Relaxed surfaces of O9Ti2Pt2Li2 (P-3c1)

Miller indices refer to the conventional cell with roughly a = 5.0 Å, c = 14.1 Å. A slab's termination, or an adsorbate's site, needn't be the most stable one. Unless it was free, the lattice is the bulk crystal's, which may come from another functional.

A (0001) slab (4 Li, 18 O, 4 Pt and 4 Ti atoms), relaxed in r2SCAN:
30
Lattice="5.0488 0 0 -2.5244 4.3724 0 0 0 28.1271" pbc="T T F"
Li 2.524 1.457 7.751
O -0.736 1.495 8.265
O 1.597 2.987 8.265
O -0.861 4.262 8.265
Ti 0 0 8.995
Pt 0 2.915 9.453
O 0.77 1.345 10.517
O -1.745 3.033 10.517
O 0.974 4.367 10.517
Pt 2.524 1.457 11.561
Ti 0 0 12.052
O 1.67 0.13 12.785
O 4.102 1.381 12.785
O 1.802 2.861 12.785
Li 0 2.915 13.681
Li 2.524 1.457 14.446
O 0.723 1.511 15.342
O -1.577 2.991 15.342
O 0.854 4.243 15.342
Ti 0 0 16.075
Pt 0 2.915 16.566
O 1.55 0.005 17.611
O 4.269 1.34 17.611
O 1.754 3.027 17.611
Pt 2.524 1.457 18.674
Ti 0 0 19.132
O 3.386 0.11 19.862
O 0.927 1.385 19.862
O 3.26 2.877 19.862
Li 0 2.915 20.376

A (11-21) slab (20 Li, 90 O, 20 Pt and 20 Ti atoms), relaxed in r2SCAN with the first 54 atoms held:
150
Lattice="8.7448 0 0 4.3724 14.4115 0 0 0 26.9935" pbc="T T F"
Ti 4.372 0.653 11.364
Pt 7.287 1.138 11.45
O 4.372 9.421 11.355
O 2.988 7.084 11.547
O 8.617 7.067 11.639
Pt 1.457 3.193 11.816
O 5.884 7.045 11.764
Ti 4.372 3.678 11.902
O 10.256 14.218 11.95
O 12.99 14.196 12.075
Li 7.287 5.283 12.187
O 7.361 14.179 12.167
Li 10.202 6.033 12.321
O 5.756 11.549 12.341
O 8.872 11.532 12.433
Ti 4.372 7.638 12.606
O 11.606 11.51 12.558
O 2.861 4.271 12.744
Pt 7.287 8.123 12.693
O 8.872 4.249 12.869
O 5.756 4.232 12.962
Pt 10.202 10.178 13.058
Ti 4.372 10.663 13.144
O 4.372 1.895 13.154
O 1.338 1.859 13.358
O 7.407 1.859 13.358
Li 7.287 12.268 13.43
O 3.035 9.015 13.636
O 5.71 9.015 13.636
Li 10.202 13.018 13.563
Ti 8.745 0.211 13.849
O 8.745 8.979 13.84
Pt 2.915 0.696 13.935
O 7.361 6.642 14.032
O 4.245 6.625 14.124
O 10.256 6.603 14.249
Pt 5.83 2.751 14.301
Ti 8.745 3.236 14.387
O 5.884 13.776 14.435
O 8.617 13.753 14.56
Li 2.915 4.841 14.673
O 11.733 13.737 14.653
Li 5.83 5.591 14.806
O 10.129 11.106 14.826
O 4.5 11.09 14.918
O 7.233 11.068 15.044
Ti 8.745 7.196 15.092
O 7.233 3.829 15.23
Pt 2.915 7.681 15.178
O 1.384 3.79 15.447
O 4.5 3.807 15.355
Pt 5.83 9.736 15.544
O 8.745 1.453 15.639
Ti 8.745 10.221 15.63
O 2.596 7.685 6.494
O 9.089 11.281 6.502
Li 9.81 6.921 7.221
O 4.946 9.536 7.278
O 11.678 12.146 7.338
O 6.124 11.66 7.614
Ti 3.539 8.366 7.694
O 8.977 5.535 8.019
Pt 10.054 11.111 7.964
O 5.828 5.096 8.075
Ti 4.366 11.322 8.079
Pt 6.692 9.797 8.22
O 4.525 2.623 8.394
O 1.321 2.735 8.396
O 7.528 2.833 8.408
Li 6.854 13.101 8.637
O 11.597 9.933 8.74
O 7.204 7.935 8.929
O 8.569 10.052 8.941
Li 10.21 13.826 8.942
Pt 2.922 1.693 8.978
O 1.447 0.296 9.093
Ti 8.69 1.434 9.07
Ti 8.865 4.275 9.108
O 4.068 7.36 9.165
O 10.169 7.676 9.227
Pt 5.861 3.699 9.259
Li 5.849 6.575 9.504
O 4.196 0.202 9.588
O 7.365 0.247 9.628
O 10.206 12.034 9.813
Li 2.981 5.772 9.916
O 4.524 11.877 9.853
Ti 8.589 8.147 10.074
O 7.29 4.594 10.244
O 7.249 12.057 10.2
Pt 2.863 8.583 10.251
O 4.49 4.644 10.364
O 1.427 4.634 10.457
Pt 5.906 10.617 10.564
Ti 8.812 11.184 10.65
O 8.812 2.247 10.761
O 3.003 2.263 10.922
O 5.698 2.293 10.881
Li 11.785 12.646 10.913
Li 5.834 13.435 11.114
O 7.456 9.497 11.219
O 10.06 9.5 11.155
O 3.058 1.374 15.838
O 5.662 1.377 15.775
Li 11.656 11.85 15.88
O 7.419 8.581 16.112
O 10.114 8.611 16.072
Li 5.705 12.64 16.081
O 4.306 8.627 16.233
Ti 8.677 14.102 16.344
Pt 7.212 0.257 16.429
O 2.945 6.24 16.537
O 8.627 6.229 16.63
Pt 1.51 2.291 16.743
O 5.827 6.28 16.749
O 10.24 13.229 16.793
Ti 4.528 2.727 16.919
Li 10.136 5.102 17.077
O 4.22 13.408 17.141
O 7.284 13.251 17.18
O 5.753 10.627 17.366
O 8.921 10.672 17.406
Li 7.268 4.299 17.489
Pt 7.257 7.174 17.734
O 2.948 3.198 17.767
O 9.049 3.514 17.829
Ti 4.252 6.599 17.886
Ti 4.428 9.44 17.923
O 11.67 10.578 17.901
Pt 10.195 9.181 18.016
O 4.548 0.822 18.053
O 5.914 2.939 18.065
Li 7.279 11.46 18.051
O 1.52 0.941 18.253
Li 10.636 12.184 18.356
O 5.59 8.041 18.586
O 3.052 8.139 18.597
O 8.592 8.251 18.599
Pt 6.425 1.077 18.774
O 7.289 5.778 18.919
Ti 4.379 13.963 18.915
O 4.14 5.339 18.975
Pt 7.436 14.174 19.029
Ti 0.834 2.508 19.3
O 11.366 13.626 19.38
O 8.172 1.338 19.716
O 5.812 13.14 19.656
Li 3.307 3.952 19.772
O 1.777 3.189 20.499
O 8.401 14.004 20.491

A (01-12) slab (12 Li, 54 O, 12 Pt and 12 Ti atoms), relaxed in r2SCAN with the first 34 atoms held:
90
Lattice="5.0488 0 0 0 16.6671 0 0 0 26.8803" pbc="T T F"
Pt 2.524 2.896 11.506
Pt 0 11.23 11.506
Pt 0 5.437 11.652
Pt 2.524 13.771 11.652
O 0.946 1.816 12.086
O 0.853 7.177 12.142
O 1.578 10.149 12.086
O 1.672 15.511 12.142
O 1.752 4.612 12.301
O 0.772 12.945 12.301
Ti 2.524 6.622 12.634
Ti 0 14.955 12.634
Li 2.524 0.441 13.02
Li 0 8.774 13.02
O 3.25 2.591 13.343
O 4.323 10.924 13.343
O 4.069 5.314 13.44
O 3.504 13.647 13.44
O 3.25 8.037 13.537
O 4.323 16.371 13.537
Li 0 1.854 13.861
Li 2.524 10.187 13.861
Ti 2.524 4.006 14.246
Ti 0 12.34 14.246
O 1.752 6.016 14.579
O 0.772 14.349 14.579
O 0.853 3.45 14.738
O 1.672 11.784 14.738
O 1.578 0.478 14.794
O 0.946 8.812 14.794
Pt 0 5.19 15.228
Pt 2.524 13.524 15.228
Pt 2.524 7.732 15.374
Pt 0 16.065 15.374
O 1.081 4.274 7.351
O 1.443 12.608 7.351
Pt 2.666 3.4 8.148
Pt 4.908 11.733 8.148
O 3.534 5.088 8.18
O 4.039 13.421 8.18
O 4.38 2.517 8.685
O 3.193 10.851 8.685
Ti 0.097 4.317 8.825
Ti 2.427 12.65 8.825
Li 2.455 6.62 9.418
Li 0.069 14.953 9.418
O 0.595 0.144 9.702
O 1.93 8.478 9.702
O 1.619 3.008 9.75
O 0.776 5.715 9.844
O 0.905 11.342 9.75
O 1.749 14.048 9.844
Ti 5.032 1.587 10.388
Li 0.246 7.938 10.423
Ti 2.541 9.92 10.388
Li 2.278 16.271 10.423
O 4.235 3.783 10.894
O 3.338 12.116 10.894
O 3.33 1.155 10.971
O 4.244 9.488 10.971
O 3.489 6.527 11.072
O 4.084 14.86 11.072
O 3.489 4.101 15.808
O 4.084 12.434 15.808
O 4.244 1.14 15.909
O 3.33 9.473 15.909
O 4.235 6.845 15.986
O 3.338 15.179 15.986
Ti 2.541 0.708 16.492
Li 0.246 2.69 16.457
Ti 5.032 9.041 16.492
Li 2.278 11.023 16.457
O 0.776 4.913 17.037
O 1.749 13.247 17.037
O 1.619 7.62 17.13
O 0.905 15.953 17.13
O 1.93 2.15 17.179
O 0.595 10.483 17.179
Li 2.455 4.008 17.462
Li 0.069 12.341 17.462
Ti 0.097 6.311 18.055
Ti 2.427 14.644 18.055
O 4.38 8.11 18.195
O 3.193 16.444 18.195
O 3.534 5.54 18.701
Pt 2.666 7.228 18.732
O 4.039 13.874 18.701
Pt 4.908 15.561 18.732
O 1.081 6.354 19.529
O 1.443 14.687 19.529

A (10-11) slab (12 Li, 54 O, 12 Pt and 12 Ti atoms), relaxed in r2SCAN:
90
Lattice="5.0488 0 0 2.5244 14.8471 0 0 0 27.7031" pbc="T T F"
O 2.276 2.134 7.281
O 1.931 4.612 7.566
Pt 0.667 3.248 7.673
O 4.43 4.709 8.026
O 3.432 14.473 7.999
Ti 2.371 0.589 8.326
O 4.4 1.909 8.427
Ti 3.187 3.557 8.54
Li 5.133 6.403 8.511
O 4.267 11.614 8.547
O 1.799 7.051 8.665
Li 2.631 12.638 8.858
O 6.077 14.236 9.083
Pt 5.112 0.476 9.62
O 3.217 9.257 9.682
Pt 4.86 10.329 9.716
O 1.798 1.478 9.89
O 6.519 11.432 10.059
Ti 2.461 7.438 10.15
O 4.186 6.659 10.256
O 3.284 3.693 10.389
Li 5.162 13.016 10.411
O 3.284 13.768 10.652
O 5.942 8.863 10.814
Li 4.883 4.814 11.099
Ti 2.359 10.264 11.172
O 4.314 1.138 11.38
O 1.517 6.334 11.446
O 4.127 10.961 11.392
Pt 2.588 2.23 11.555
Pt 4.993 7.436 11.905
O 1.001 3.37 12.001
O 3.248 8.432 12.171
O 5.948 13.41 12.167
Ti 2.542 14.156 12.297
O 1.595 0.84 12.694
Li 2.39 5.098 12.672
O 4.295 5.819 12.881
O 6.824 10.552 12.902
O 3.456 3.06 13.149
Li 5.048 11.467 13.118
Ti 5.121 2.275 13.153
O 3.508 13.081 13.412
O 5.777 7.965 13.744
Pt 5.08 14.254 13.786
Pt 2.494 9.002 13.917
O 4.32 0.444 13.959
O 4.065 10.175 14.291
O 1.593 5.349 14.554
Ti 4.977 6.134 14.55
Li 2.525 11.789 14.585
O 0.754 2.59 14.822
O 5.798 12.704 14.801
Li 2.659 3.311 15.032
O 3.454 7.569 15.009
Ti 5.031 9.1 15.406
O 6.674 9.846 15.536
O 4.326 14.824 15.532
O 4.048 5.039 15.702
Pt 5.105 0.973 15.798
Pt 2.461 6.179 16.148
O 3.531 2.075 16.257
O 5.784 7.27 16.323
O 3.446 12.295 16.311
Ti 5.214 12.992 16.531
Li 5.215 3.595 16.604
O 6.68 14.393 16.889
O 4.29 9.488 17.051
O 1.765 4.716 17.314
Li 2.411 10.24 17.292
O 0.863 1.75 17.447
Ti 2.587 0.97 17.553
O 6.103 11.824 17.644
O 3.251 6.931 17.813
Pt 2.713 12.927 17.987
O 4.356 13.999 18.021
Pt 4.986 7.933 18.083
O 6.546 9.02 18.62
Li 4.943 10.618 18.845
O 3.25 1.357 19.038
Li 4.965 2.005 19.192
Ti 1.862 4.852 19.163
O 3.306 11.641 19.156
O 5.698 6.5 19.276
Ti 2.677 7.82 19.377
O 5.668 3.7 19.677
O 4.142 8.783 19.704
Pt 4.381 5.161 20.03
O 3.118 3.797 20.137
O 2.773 6.275 20.422

A (10-11) slab (12 Li, 54 O, 12 Pt and 12 Ti atoms), relaxed in r2SCAN:
90
Lattice="5.0488 0 0 2.5244 14.8471 0 0 0 27.7031" pbc="T T F"
O 2.031 2.363 7.482
Pt 5.373 3.346 7.814
O 3.961 4.741 7.914
O 3.396 14.573 8.038
Ti 2.324 0.706 8.41
O 4.179 1.851 8.44
O 1.396 4.755 8.507
Li 5.181 6.3 8.507
O 1.788 7.22 8.51
O 4.241 11.698 8.528
Ti 2.896 3.636 8.782
Li 2.613 12.706 8.853
O 6.007 14.305 9.155
O 3.213 9.334 9.618
Pt 5.055 0.526 9.677
Pt 4.866 10.396 9.669
O 1.736 1.573 9.983
Ti 2.45 7.515 10.026
O 6.517 11.491 10.034
O 4.161 6.716 10.153
Li 5.131 13.056 10.468
O 3.352 3.698 10.57
O 5.928 8.916 10.734
O 3.278 13.842 10.707
Li 4.976 4.818 11.118
Ti 2.369 10.309 11.129
O 1.499 6.371 11.301
O 4.125 11.044 11.335
O 4.298 1.142 11.468
Pt 2.587 2.227 11.682
Pt 4.981 7.474 11.803
O 1.013 3.391 12.117
O 3.24 8.486 12.088
O 5.944 13.409 12.22
Ti 2.533 14.163 12.365
Li 2.394 5.142 12.556
O 1.585 0.833 12.788
O 4.284 5.848 12.774
O 6.813 10.575 12.855
Li 5.045 11.489 13.092
Ti 5.142 2.268 13.256
O 3.466 3.009 13.28
O 3.513 13.071 13.453
O 5.77 7.989 13.652
Pt 2.49 9.018 13.848
Pt 5.084 14.238 13.855
O 4.327 0.42 14.051
O 4.06 10.185 14.25
O 1.583 5.4 14.423
Ti 4.955 6.141 14.447
Li 2.528 11.767 14.611
O 5.809 12.681 14.848
O 0.765 2.561 14.929
O 3.464 7.575 14.915
Li 2.655 3.267 15.147
Ti 5.04 9.093 15.338
O 6.678 9.847 15.483
O 4.036 5.018 15.586
O 4.333 14.77 15.615
Pt 5.116 0.934 15.901
Pt 2.462 6.182 16.021
O 5.8 7.267 16.235
O 3.55 2.038 16.402
O 3.449 12.212 16.368
Li 5.121 3.591 16.585
Ti 5.204 12.947 16.574
O 4.295 9.414 16.996
O 6.694 14.34 16.969
O 1.697 4.711 17.133
Li 2.442 10.2 17.235
O 0.888 1.693 17.55
Ti 2.599 0.894 17.677
O 3.313 6.836 17.721
O 6.105 11.765 17.669
Pt 5.043 7.883 18.026
Pt 2.707 12.86 18.034
O 4.361 13.922 18.086
O 1.566 8.951 18.548
Ti 2.153 4.773 18.921
Li 4.96 10.55 18.85
O 3.261 1.189 19.193
Li 4.917 2.109 19.196
O 3.653 3.654 19.196
O 3.332 11.558 19.175
O 5.919 6.558 19.263
Ti 2.725 7.702 19.293
O 4.177 8.683 19.665
O 1.088 3.668 19.789
Pt 4.725 5.063 19.889
O 3.018 6.045 20.221

A (11-23) slab (20 Li, 90 O, 20 Pt and 20 Ti atoms), relaxed in r2SCAN:
150
Lattice="8.7448 0 0 4.3724 16.0833 0 0 0 25.7044" pbc="T T F"
O 4.273 10.97 7.319
Ti 4.331 2.869 7.747
O 2.98 6.362 7.901
O 9.733 11.581 7.909
Pt 10.141 7.353 7.983
O 1.267 0.977 8.072
O 4.363 1.086 8.135
O 8.374 6.846 8.102
Li 10.116 13.39 8.056
O 7.553 1.142 8.239
O 6.903 11.678 8.24
Li 11.352 10.627 8.275
O 5.779 14.548 8.283
O 5.901 3.44 8.427
O 5.799 6.528 8.393
Pt 5.521 10.281 8.413
Pt 7.194 15.861 8.443
O 3.057 3.581 8.534
O 8.956 3.848 8.456
Li 7.316 4.787 8.502
Ti 4.263 15.627 8.528
O 8.617 14.444 8.649
O 11.656 14.408 8.622
O 7.161 9.11 8.666
O 9.947 9.102 8.653
Ti 8.435 10.719 8.667
Li 1.737 4.83 8.833
O 4.188 8.809 8.894
Ti 8.951 2.314 9.216
Ti 4.263 6.891 9.22
Pt 5.993 1.653 9.408
Li 5.952 12.966 9.497
Pt 7.18 7.344 9.593
O 7.289 5.483 10.395
O 5.696 10.522 10.378
Ti 8.75 14.319 10.441
O 4.484 15.964 10.353
O 7.462 16.051 10.432
O 7.451 2.389 10.474
O 4.115 5.478 10.474
O 11.495 10.518 10.492
O 8.771 10.672 10.495
O 10.194 16.043 10.519
O 1.471 2.257 10.617
Li 3.02 3.445 10.621
O 10.145 5.408 10.643
Pt 11.703 14.652 10.644
Pt 10.059 9.15 10.659
O 10.246 13.328 10.712
O 4.68 2.391 10.763
O 2.862 7.799 10.796
O 5.614 7.769 10.82
Ti 4.236 9.477 10.824
O 4.333 13.222 10.78
Li 5.711 4.318 10.901
O 7.355 13.246 10.892
O 8.598 7.765 11
Pt 1.538 0.537 11.592
Ti 8.619 5.67 11.62
Li 7.211 10.982 11.623
Pt 2.823 6.088 11.846
Li 10.244 11.7 11.789
Ti 4.527 0.955 11.896
Li 7.434 2.337 12.424
O 8.793 14.981 12.511
O 2.899 4.208 12.595
O 4.413 9.314 12.646
O 10.048 9.459 12.63
Ti 4.451 13.094 12.589
O 8.494 4.197 12.743
O 11.866 14.796 12.666
O 5.777 14.875 12.684
O 2.947 1.291 12.78
Pt 5.773 7.884 12.834
O 7.14 9.34 12.787
O 5.798 4.094 12.924
O 5.978 12.128 12.918
Pt 7.344 13.584 12.87
O 8.995 1.188 12.961
O 7.34 6.593 13.021
O 9.997 6.673 13.038
O 5.846 1.177 13.109
Ti 8.666 8.375 13.115
O 11.814 12.01 13.074
O 8.704 12.155 13.058
O 4.324 6.487 13.194
Li 1.311 3.048 13.28
Ti 4.218 4.43 13.809
Li 2.873 9.768 13.915
Pt 10.295 15.38 13.859
Pt 7.207 4.848 14.112
Li 5.906 10.486 14.082
Ti 4.498 15.799 14.084
O 4.519 13.704 14.704
Li 3.034 1.067 14.803
O 5.762 8.223 14.813
O 4.065 2.994 14.942
O 8.784 8.246 14.924
Ti 8.881 11.992 14.88
O 7.503 13.699 14.885
O 10.255 13.669 14.908
O 2.871 8.14 14.992
Pt 11.803 12.319 15.045
Li 5.725 1.94 15.083
O 7.274 3.128 15.087
Pt 10.159 6.817 15.06
O 11.717 16.061 15.061
O 1.294 2.996 15.23
O 2.923 5.426 15.185
O 4.346 10.797 15.21
O 10.367 10.951 15.212
O 9.002 15.991 15.231
O 5.655 5.418 15.273
Ti 4.367 7.149 15.263
O 7.421 10.946 15.327
O 5.828 15.985 15.31
O 8.633 5.504 15.351
Pt 5.937 14.124 16.112
Li 7.166 8.503 16.208
Pt 2.752 3.732 16.296
Ti 8.539 3.071 16.488
Ti 8.854 14.577 16.485
O 8.93 12.66 16.81
Li 7.008 0.555 16.871
Ti 4.682 10.75 17.038
O 5.956 12.359 17.038
O 4.5 7.025 17.056
O 10.206 7.061 17.082
O 11.915 12.366 17.052
Li 1.429 0.598 17.202
O 8.534 1.538 17.248
O 5.688 1.804 17.171
Ti 8.854 5.842 17.176
O 2.843 1.946 17.277
Pt 5.923 5.608 17.262
Pt 7.596 11.187 17.291
O 7.318 14.941 17.312
O 7.339 6.92 17.421
Li 10.51 10.841 17.429
O 1.192 4.243 17.465
O 6.214 9.79 17.464
O 4.382 4.299 17.569
O 7.478 4.408 17.632
Li 3.002 8.078 17.648
O 4.743 14.622 17.602
Pt 11.721 14.115 17.721
O 3.384 9.888 17.795
O 10.137 15.107 17.804
Ti 4.414 2.516 17.958
O 8.844 10.498 18.385

A (11-20) slab (20 Li, 90 O, 20 Pt and 20 Ti atoms), relaxed in r2SCAN:
150
Lattice="8.7448 0 0 0 14.1887 0 0 0 26.7572" pbc="T T F"
O 8.304 11.193 7.202
O 5.407 12.618 7.2
O 8.707 3.82 7.319
O 2.6 12.097 7.302
O 4.03 7.25 7.429
O 5.568 3.883 7.493
O 3.09 4.016 7.463
O 6.228 8.579 7.548
O 0.504 8.95 7.771
Li 7.165 12.6 7.834
Pt 1.434 10.735 7.899
Ti 4.199 5.554 8.134
Pt 7.23 2.93 8.193
Pt 1.368 4.661 8.312
Ti 4.304 11.978 8.27
Ti 4.337 2.624 8.367
Ti 4.607 8.709 8.394
Pt 7.563 9.744 8.41
Li 1.359 0.517 8.649
Li 7.18 6.922 8.578
O 5.777 1.609 8.735
Li 1.358 7.446 8.674
O 3.213 10.133 8.779
O 2.894 1.607 9.005
O 8.559 1.636 9
O 5.753 10.564 9.04
O 0.025 5.897 9.18
O 2.743 5.861 9.191
O 5.641 5.934 9.268
O 0.244 10.616 9.507
O 1.314 13.238 9.82
O 4.338 3.698 9.931
O 7.429 8.328 9.944
O 7.265 12.812 9.917
O 4.484 12.879 9.905
O 1.326 3.747 10.123
O 7.313 3.681 10.061
O 4.355 8.233 10.139
O 1.54 8.316 10.313
Li 5.82 0.369 10.388
Ti 8.667 2.135 10.748
Ti 0.164 12.305 10.671
Pt 2.862 2.613 10.772
Pt 5.781 4.732 10.841
Pt 5.864 11.665 10.763
Li 2.943 13.774 10.79
Ti 8.727 5.236 10.908
Pt 3.002 9.531 10.861
Li 2.935 6.725 10.954
Li 5.927 7.536 11.05
Ti 8.74 9.113 10.958
O 1.45 1.388 11.429
O 4.182 1.32 11.528
O 7.298 1.356 11.645
O 7.183 5.927 11.603
O 7.407 10.62 11.627
O 1.441 10.684 11.606
O 1.345 5.946 11.849
O 4.497 5.878 11.803
O 4.426 10.644 11.804
O 8.722 3.647 12.334
O 5.797 12.932 12.318
O 0.175 12.948 12.445
O 2.99 8.464 12.529
O 3.028 3.579 12.56
O 5.684 3.626 12.55
O 8.603 8.417 12.649
O 2.867 12.927 12.567
O 5.867 8.413 12.765
Li 1.402 0.404 13.203
Ti 4.364 2.061 13.199
Ti 4.413 12.204 13.227
Li 7.319 13.84 13.186
Pt 7.262 2.56 13.274
Pt 1.469 11.733 13.334
Pt 1.469 4.638 13.371
Pt 7.262 9.654 13.432
Ti 4.413 5.109 13.479
Li 7.32 6.746 13.52
Li 1.401 7.498 13.503
Ti 4.364 9.155 13.507
O 5.867 1.318 13.941
O 8.603 1.323 14.057
O 2.867 5.833 14.139
O 3.027 10.673 14.146
O 2.99 1.369 14.177
O 5.684 10.72 14.156
O 0.176 5.854 14.26
O 5.797 5.837 14.388
O 8.722 10.741 14.372
O 4.426 3.55 14.902
O 1.345 13.04 14.857
O 4.497 12.972 14.902
O 7.408 3.526 15.078
O 1.441 3.59 15.099
O 7.297 8.451 15.061
O 7.182 13.021 15.103
O 4.181 8.414 15.178
O 1.449 8.483 15.277
Li 5.927 0.442 15.656
Ti 8.74 2.019 15.748
Pt 3.002 2.437 15.845
Ti 8.727 12.33 15.798
Li 2.935 13.819 15.752
Pt 5.864 4.571 15.942
Li 2.943 6.679 15.916
Pt 2.861 9.707 15.934
Pt 5.781 11.826 15.864
Ti 0.164 5.21 16.035
Ti 8.666 9.229 15.958
Li 5.82 7.463 16.319
O 1.54 1.221 16.393
O 4.355 1.139 16.567
O 1.326 10.841 16.583
O 7.313 10.776 16.645
O 7.428 1.234 16.761
O 7.265 5.718 16.79
O 4.485 5.785 16.801
O 4.338 10.792 16.774
O 1.314 6.144 16.886
O 0.244 3.522 17.199
O 5.641 13.029 17.438
O 0.025 12.992 17.526
O 2.743 12.956 17.515
O 5.753 3.47 17.666
O 2.893 8.703 17.701
O 8.558 8.731 17.705
O 3.213 3.039 17.926
Li 1.358 0.352 18.031
O 5.777 8.704 17.971
Li 1.359 7.612 18.057
Li 7.179 14.016 18.128
Ti 4.607 1.615 18.312
Pt 7.563 2.65 18.296
Ti 4.336 9.72 18.339
Ti 4.304 4.884 18.436
Pt 1.368 11.756 18.394
Pt 7.229 10.025 18.513
Ti 4.199 12.649 18.572
Pt 1.434 3.64 18.807
O 0.504 1.855 18.934
Li 7.165 5.506 18.872
O 6.228 1.485 19.157
O 5.567 10.978 19.214
O 3.09 11.112 19.244
O 4.029 0.156 19.277
O 2.6 5.002 19.405
O 8.707 10.915 19.387
O 8.304 4.098 19.504
O 5.407 5.524 19.506

A (10-10) slab (12 Li, 54 O, 12 Pt and 12 Ti atoms), relaxed in r2SCAN:
90
Lattice="5.0488 0 0 0 14.1887 0 0 0 26.4679" pbc="T T F"
O 3.313 1.072 7.337
O 1.735 8.166 7.337
O 3.84 5.756 7.433
O 1.209 12.85 7.433
Li 5.036 0.312 7.554
Pt 0.31 4.453 7.632
Li 0.013 7.406 7.554
Pt 4.739 11.547 7.632
O 2.044 3.53 7.652
O 3.005 10.625 7.652
O 1.226 5.974 8.231
O 3.823 13.068 8.231
Ti 2.648 1.895 8.654
Ti 2.836 5.012 8.705
Ti 2.401 8.989 8.654
Ti 2.212 12.106 8.705
O 4.26 3.423 8.861
O 0.789 10.517 8.861
O 0.93 1.238 8.971
O 4.119 8.332 8.971
O 3.6 1.241 10.211
O 1.817 3.56 10.242
O 1.449 8.336 10.211
O 3.232 10.654 10.242
Pt 0.126 2.456 10.328
O 3.401 5.69 10.314
Pt 4.923 9.55 10.328
O 1.648 12.784 10.314
Li 0.008 6.832 10.459
Li 5.041 13.927 10.459
O 0.805 1.252 11.742
O 4.243 8.346 11.742
Li 2.652 0.461 11.754
Pt 2.619 4.572 11.764
O 1.048 5.808 11.815
Li 2.396 7.555 11.754
Pt 2.43 11.667 11.764
O 4.001 12.903 11.815
O 4.375 3.523 11.897
O 0.674 10.618 11.897
O 3.49 5.813 13.093
O 1.559 12.907 13.093
O 1.63 3.547 13.234
Ti 0.089 5.076 13.202
O 3.419 10.642 13.234
Ti 4.96 12.171 13.202
Ti 0.089 2.018 13.266
Ti 4.96 9.112 13.266
O 3.49 1.281 13.375
O 1.559 8.376 13.375
O 4.375 3.571 14.571
O 0.674 10.665 14.571
O 1.048 1.286 14.653
Pt 2.619 2.522 14.704
O 0.805 5.843 14.726
Li 2.652 6.634 14.713
O 4.001 8.38 14.653
Pt 2.43 9.616 14.704
O 4.243 12.937 14.726
Li 2.396 13.728 14.713
Li 0.008 0.262 16.009
Li 5.041 7.356 16.009
Pt 0.126 4.639 16.14
Pt 4.923 11.733 16.14
O 3.401 1.404 16.154
O 1.817 3.534 16.226
O 1.648 8.499 16.154
O 3.232 10.629 16.226
O 3.6 5.853 16.257
O 1.449 12.947 16.257
O 0.93 5.856 17.496
O 4.119 12.951 17.496
O 4.26 3.671 17.607
O 0.789 10.766 17.607
Ti 2.836 2.082 17.762
Ti 2.648 5.199 17.814
Ti 2.212 9.177 17.762
Ti 2.401 12.294 17.814
O 1.226 1.12 18.237
O 3.823 8.215 18.237
Pt 0.31 2.641 18.836
O 2.044 3.564 18.816
Pt 4.739 9.736 18.836
O 3.005 10.658 18.816
Li 5.036 6.783 18.914
Li 0.013 13.877 18.914
O 3.84 1.339 19.035
O 1.209 8.433 19.035
O 3.313 6.023 19.131
O 1.735 13.117 19.131

A (10-12) slab (12 Li, 54 O, 12 Pt and 12 Ti atoms), relaxed in r2SCAN:
90
Lattice="5.0488 0 0 0 16.6671 0 0 0 24.6362" pbc="T T F"
O 0.884 4.118 7.36
O 1.641 12.451 7.36
O 1.756 7.112 7.458
O 0.768 15.445 7.458
O 1.887 1.476 7.617
O 0.637 9.81 7.617
Li 2.498 5.012 7.739
Li 0.027 13.345 7.739
Pt 0.182 2.507 8.004
Pt 2.342 10.841 8.004
Ti 0.293 7.947 8.054
Ti 2.232 16.28 8.054
O 4.177 6.552 8.418
O 3.397 14.885 8.418
O 4.073 0.745 8.558
O 3.652 3.594 8.624
O 3.5 9.078 8.558
O 3.921 11.928 8.624
Li 0.048 4.957 9.166
Li 2.476 13.29 9.166
Ti 2.764 2.164 9.298
Pt 2.613 7.404 9.267
Ti 4.81 10.497 9.298
Pt 4.96 15.738 9.267
O 0.976 2.592 9.772
O 1.869 5.61 9.797
O 0.835 8.248 9.828
O 1.548 10.925 9.772
O 0.655 13.944 9.797
O 1.69 16.581 9.828
O 3.275 1.818 11.04
O 4.298 10.152 11.04
O 4.215 4.756 11.221
O 3.347 7.445 11.168
O 3.358 13.089 11.221
O 4.227 15.779 11.168
Li 0.021 2.648 11.518
Ti 2.546 5.458 11.481
Li 2.504 10.982 11.518
Ti 5.027 13.792 11.481
Pt 2.508 0.084 11.656
Pt 0.016 8.418 11.656
O 1.591 4.111 12.273
O 1.016 6.765 12.318
O 0.934 12.445 12.273
O 1.508 15.099 12.318
O 0.934 1.085 12.363
O 1.591 9.419 12.363
Pt 0.016 5.112 12.981
Pt 2.508 13.446 12.981
Li 2.504 2.548 13.118
Li 0.021 10.882 13.118
Ti 2.546 8.072 13.156
Ti 5.027 16.406 13.156
O 3.358 0.441 13.415
O 4.215 8.774 13.415
O 3.347 6.085 13.468
O 4.227 14.418 13.468
O 4.298 3.378 13.597
O 3.275 11.712 13.597
O 0.835 5.282 14.808
O 1.869 7.92 14.839
O 1.69 13.616 14.808
O 0.655 16.253 14.839
O 1.548 2.605 14.865
O 0.976 10.938 14.865
Ti 4.81 3.033 15.338
Ti 2.764 11.366 15.338
Pt 2.613 6.126 15.369
Pt 4.96 14.459 15.369
Li 2.476 0.24 15.47
Li 0.048 8.573 15.47
O 3.921 1.602 16.012
O 3.652 9.936 16.012
O 3.5 4.452 16.079
O 4.073 12.785 16.079
O 4.177 6.978 16.218
O 3.397 15.312 16.218
Pt 2.342 2.69 16.633
Ti 0.293 5.583 16.582
Pt 0.182 11.023 16.633
Ti 2.232 13.917 16.582
Li 0.027 0.185 16.897
Li 2.498 8.518 16.897
O 0.637 3.72 17.019
O 1.887 12.054 17.019
O 1.756 6.418 17.178
O 0.768 14.752 17.178
O 1.641 1.079 17.276
O 0.884 9.412 17.276
